Relaxed structures from a DFT study of CH4 adsorbed on Ru(0001), with a full layer of H in fcc hollows

They can include metastable forms and reference structures, such as a clean host or a free molecule. Learned potentials proposed many of the starting structures, and made any amorphous part.

A slab (CH20Ru64), relaxed in r2SCAN+rVV10 with the first 32 atoms held:
85
Lattice="10.788 0 0 -5.394 9.3427 0 0 0 24" pbc="T T F"
Ru 0 1.557 5
Ru 2.697 1.557 5
Ru 5.394 1.557 5
Ru 8.091 1.557 5
Ru -1.349 3.893 5
Ru 1.349 3.893 5
Ru 4.045 3.893 5
Ru 6.743 3.893 5
Ru -2.697 6.229 5
Ru 0 6.229 5
Ru 2.697 6.229 5
Ru 5.394 6.229 5
Ru -4.045 8.564 5
Ru -1.349 8.564 5
Ru 1.349 8.564 5
Ru 4.045 8.564 5
Ru 1.349 0.779 7.126
Ru 4.045 0.779 7.126
Ru 6.743 0.779 7.126
Ru 9.44 0.779 7.126
Ru 0 3.114 7.126
Ru 2.697 3.114 7.126
Ru 5.394 3.114 7.126
Ru 8.091 3.114 7.126
Ru -1.349 5.45 7.126
Ru 1.349 5.45 7.126
Ru 4.045 5.45 7.126
Ru 6.743 5.45 7.126
Ru -2.697 7.786 7.126
Ru 0 7.786 7.126
Ru 2.697 7.786 7.126
Ru 5.394 7.786 7.126
Ru 0.005 1.554 9.232
Ru 2.702 1.554 9.232
Ru 5.399 1.554 9.233
Ru 8.096 1.554 9.232
Ru -1.343 3.89 9.233
Ru 1.353 3.89 9.232
Ru 4.051 3.89 9.232
Ru 6.748 3.89 9.233
Ru -2.692 6.226 9.232
Ru 0.005 6.226 9.232
Ru 2.702 6.226 9.232
Ru 5.399 6.226 9.231
Ru -4.04 8.562 9.233
Ru -1.344 8.562 9.232
Ru 1.354 8.562 9.233
Ru 4.051 8.561 9.232
Ru 1.357 0.775 11.337
Ru 4.053 0.775 11.337
Ru 6.75 0.775 11.337
Ru 9.447 0.774 11.337
Ru 0.008 3.11 11.337
Ru 2.705 3.109 11.336
Ru 5.402 3.11 11.337
Ru 8.099 3.11 11.337
Ru -1.34 5.446 11.337
Ru 1.355 5.446 11.334
Ru 4.054 5.446 11.336
Ru 6.75 5.446 11.337
Ru -2.689 7.781 11.337
Ru 0.008 7.781 11.337
Ru 2.705 7.781 11.337
Ru 5.402 7.781 11.337
H -1.338 2.33 12.373
H 1.359 2.332 12.374
H 4.055 2.331 12.374
H 6.753 2.33 12.373
H -2.686 4.666 12.372
H 0.006 4.662 12.37
H 2.712 4.663 12.362
H 5.403 4.666 12.374
H -4.035 7.002 12.373
H -1.337 7 12.374
H 1.36 7.007 12.371
H 4.054 7.001 12.374
H -5.383 9.337 12.372
H -2.687 9.337 12.373
H 0.01 9.336 12.372
H 2.708 9.336 12.373
H 0.972 5.513 14.808
H 2.07 4.122 14.936
H 2.728 5.772 14.888
C 1.904 5.154 15.242
H 1.845 5.209 16.327

A slab (CH20Ru64), relaxed in r2SCAN+rVV10 with the first 32 atoms held:
85
Lattice="10.788 0 0 -5.394 9.3427 0 0 0 24" pbc="T T F"
Ru 0 1.557 5
Ru 2.697 1.557 5
Ru 5.394 1.557 5
Ru 8.091 1.557 5
Ru -1.349 3.893 5
Ru 1.349 3.893 5
Ru 4.045 3.893 5
Ru 6.743 3.893 5
Ru -2.697 6.229 5
Ru 0 6.229 5
Ru 2.697 6.229 5
Ru 5.394 6.229 5
Ru -4.045 8.564 5
Ru -1.349 8.564 5
Ru 1.349 8.564 5
Ru 4.045 8.564 5
Ru 1.349 0.779 7.126
Ru 4.045 0.779 7.126
Ru 6.743 0.779 7.126
Ru 9.44 0.779 7.126
Ru 0 3.114 7.126
Ru 2.697 3.114 7.126
Ru 5.394 3.114 7.126
Ru 8.091 3.114 7.126
Ru -1.349 5.45 7.126
Ru 1.349 5.45 7.126
Ru 4.045 5.45 7.126
Ru 6.743 5.45 7.126
Ru -2.697 7.786 7.126
Ru 0 7.786 7.126
Ru 2.697 7.786 7.126
Ru 5.394 7.786 7.126
Ru 0.005 1.554 9.232
Ru 2.702 1.554 9.232
Ru 5.399 1.554 9.231
Ru 8.096 1.554 9.233
Ru -1.344 3.89 9.233
Ru 1.353 3.89 9.232
Ru 4.05 3.89 9.232
Ru 6.748 3.89 9.232
Ru -2.692 6.226 9.231
Ru 0.005 6.226 9.232
Ru 2.702 6.226 9.232
Ru 5.399 6.226 9.232
Ru -4.04 8.562 9.232
Ru -1.343 8.561 9.233
Ru 1.353 8.562 9.232
Ru 4.051 8.562 9.233
Ru 1.356 0.774 11.337
Ru 4.054 0.775 11.337
Ru 6.75 0.775 11.337
Ru 9.447 0.775 11.337
Ru 0.008 3.11 11.337
Ru 2.705 3.11 11.338
Ru 5.402 3.109 11.336
Ru 8.098 3.11 11.338
Ru -1.341 5.446 11.337
Ru 1.357 5.446 11.337
Ru 4.052 5.447 11.335
Ru 6.751 5.446 11.336
Ru -2.69 7.781 11.337
Ru 0.008 7.781 11.337
Ru 2.705 7.781 11.337
Ru 5.402 7.781 11.338
H -1.339 2.33 12.373
H 1.36 2.331 12.373
H 4.054 2.331 12.373
H 6.753 2.331 12.374
H -2.688 4.665 12.374
H 0.01 4.666 12.372
H 2.705 4.663 12.373
H 5.408 4.665 12.36
H -4.037 7 12.375
H -1.338 7.002 12.373
H 1.36 7.001 12.374
H 4.056 7.005 12.372
H -5.384 9.336 12.373
H -2.686 9.337 12.372
H 0.01 9.337 12.373
H 2.707 9.337 12.372
H 4.36 3.807 14.83
H 4.396 5.583 14.818
H 5.905 4.665 15.013
C 4.842 4.688 15.25
H 4.708 4.698 16.33

A slab (CH20Ru64), relaxed in rev-vdW-DF2 with the first 32 atoms held:
85
Lattice="10.8452 0 0 -5.4226 9.3922 0 0 0 24.1272" pbc="T T F"
Ru 0 1.565 5.027
Ru 2.711 1.565 5.027
Ru 5.423 1.565 5.027
Ru 8.134 1.565 5.027
Ru -1.356 3.914 5.027
Ru 1.356 3.914 5.027
Ru 4.066 3.914 5.027
Ru 6.779 3.914 5.027
Ru -2.711 6.262 5.027
Ru 0 6.262 5.027
Ru 2.711 6.262 5.027
Ru 5.423 6.262 5.027
Ru -4.066 8.609 5.027
Ru -1.356 8.609 5.027
Ru 1.356 8.609 5.027
Ru 4.066 8.609 5.027
Ru 1.356 0.783 7.164
Ru 4.066 0.783 7.164
Ru 6.779 0.783 7.164
Ru 9.49 0.783 7.164
Ru 0 3.131 7.164
Ru 2.711 3.131 7.164
Ru 5.423 3.131 7.164
Ru 8.134 3.131 7.164
Ru -1.356 5.479 7.164
Ru 1.356 5.479 7.164
Ru 4.066 5.479 7.164
Ru 6.779 5.479 7.164
Ru -2.711 7.827 7.164
Ru 0 7.827 7.164
Ru 2.711 7.827 7.164
Ru 5.423 7.827 7.164
Ru 0.005 1.563 9.281
Ru 2.717 1.563 9.281
Ru 5.428 1.563 9.281
Ru 8.139 1.563 9.281
Ru -1.351 3.911 9.281
Ru 1.361 3.911 9.281
Ru 4.072 3.911 9.281
Ru 6.783 3.91 9.281
Ru -2.706 6.259 9.28
Ru 0.005 6.259 9.281
Ru 2.716 6.259 9.281
Ru 5.428 6.258 9.28
Ru -4.062 8.607 9.28
Ru -1.35 8.607 9.28
Ru 1.361 8.607 9.281
Ru 4.072 8.607 9.28
Ru 1.363 0.779 11.394
Ru 4.074 0.779 11.396
Ru 6.785 0.779 11.396
Ru 9.497 0.779 11.396
Ru 0.007 3.127 11.396
Ru 2.718 3.127 11.396
Ru 5.43 3.127 11.396
Ru 8.141 3.127 11.396
Ru -1.349 5.475 11.396
Ru 1.362 5.475 11.396
Ru 4.074 5.475 11.396
Ru 6.785 5.475 11.396
Ru -2.704 7.823 11.394
Ru 0.007 7.823 11.396
Ru 2.719 7.823 11.396
Ru 5.429 7.823 11.394
H -1.346 2.342 12.441
H 1.365 2.342 12.441
H 4.076 2.342 12.441
H 6.788 2.343 12.441
H -2.703 4.692 12.441
H 0.009 4.691 12.44
H 2.721 4.691 12.44
H 5.432 4.692 12.441
H -4.058 7.038 12.436
H -1.347 7.039 12.441
H 1.365 7.039 12.44
H 4.077 7.039 12.441
H -5.414 9.387 12.437
H -2.702 9.387 12.437
H 0.008 9.387 12.441
H 2.722 9.387 12.441
H 1.346 0.198 15.027
H -3.179 8.042 15.026
H 5.876 8.039 15.028
C -4.075 8.557 15.395
H -4.074 8.557 16.491

A slab (CH20Ru64), relaxed in vdW-DF2 with the first 32 atoms held:
85
Lattice="11.1785 0 0 -5.5893 9.6809 0 0 0 24.8688" pbc="T T F"
Ru 0 1.613 5.181
Ru 2.795 1.613 5.181
Ru 5.589 1.613 5.181
Ru 8.384 1.613 5.181
Ru -1.398 4.034 5.181
Ru 1.398 4.034 5.181
Ru 4.191 4.034 5.181
Ru 6.987 4.034 5.181
Ru -2.795 6.455 5.181
Ru 0 6.455 5.181
Ru 2.795 6.455 5.181
Ru 5.589 6.455 5.181
Ru -4.191 8.874 5.181
Ru -1.398 8.874 5.181
Ru 1.398 8.874 5.181
Ru 4.191 8.874 5.181
Ru 1.398 0.807 7.384
Ru 4.191 0.807 7.384
Ru 6.987 0.807 7.384
Ru 9.782 0.807 7.384
Ru 0 3.227 7.384
Ru 2.795 3.227 7.384
Ru 5.589 3.227 7.384
Ru 8.384 3.227 7.384
Ru -1.398 5.647 7.384
Ru 1.398 5.647 7.384
Ru 4.191 5.647 7.384
Ru 6.987 5.647 7.384
Ru -2.795 8.068 7.384
Ru 0 8.068 7.384
Ru 2.795 8.068 7.384
Ru 5.589 8.068 7.384
Ru 0.006 1.611 9.566
Ru 2.8 1.611 9.566
Ru 5.595 1.611 9.566
Ru 8.389 1.611 9.565
Ru -1.392 4.031 9.566
Ru 1.403 4.031 9.566
Ru 4.197 4.031 9.566
Ru 6.992 4.031 9.566
Ru -2.789 6.451 9.566
Ru 0.006 6.451 9.566
Ru 2.8 6.451 9.566
Ru 5.595 6.451 9.565
Ru -4.186 8.871 9.565
Ru -1.392 8.871 9.566
Ru 1.403 8.871 9.566
Ru 4.197 8.871 9.566
Ru 1.404 0.804 11.744
Ru 4.198 0.803 11.747
Ru 6.993 0.803 11.747
Ru 9.787 0.804 11.746
Ru 0.007 3.223 11.747
Ru 2.801 3.223 11.747
Ru 5.596 3.224 11.747
Ru 8.39 3.223 11.747
Ru -1.391 5.644 11.747
Ru 1.403 5.644 11.746
Ru 4.199 5.644 11.747
Ru 6.993 5.644 11.747
Ru -2.788 8.064 11.746
Ru 0.006 8.064 11.747
Ru 2.802 8.064 11.747
Ru 5.595 8.063 11.744
H -1.39 2.416 12.77
H 1.403 2.417 12.77
H 4.198 2.416 12.769
H 6.993 2.417 12.769
H -2.789 4.837 12.768
H 0.006 4.837 12.768
H 2.801 4.837 12.768
H 5.596 4.838 12.769
H -4.185 7.258 12.767
H -1.392 7.258 12.77
H 1.404 7.258 12.768
H 4.198 7.258 12.77
H -5.585 9.678 12.76
H -2.788 9.676 12.767
H 0.006 9.678 12.768
H 2.802 9.677 12.769
H 1.051 0.47 15.436
H -3.701 8.581 15.425
H 5.699 8.641 15.433
C -4.571 9.122 15.797
H -4.567 9.117 16.886
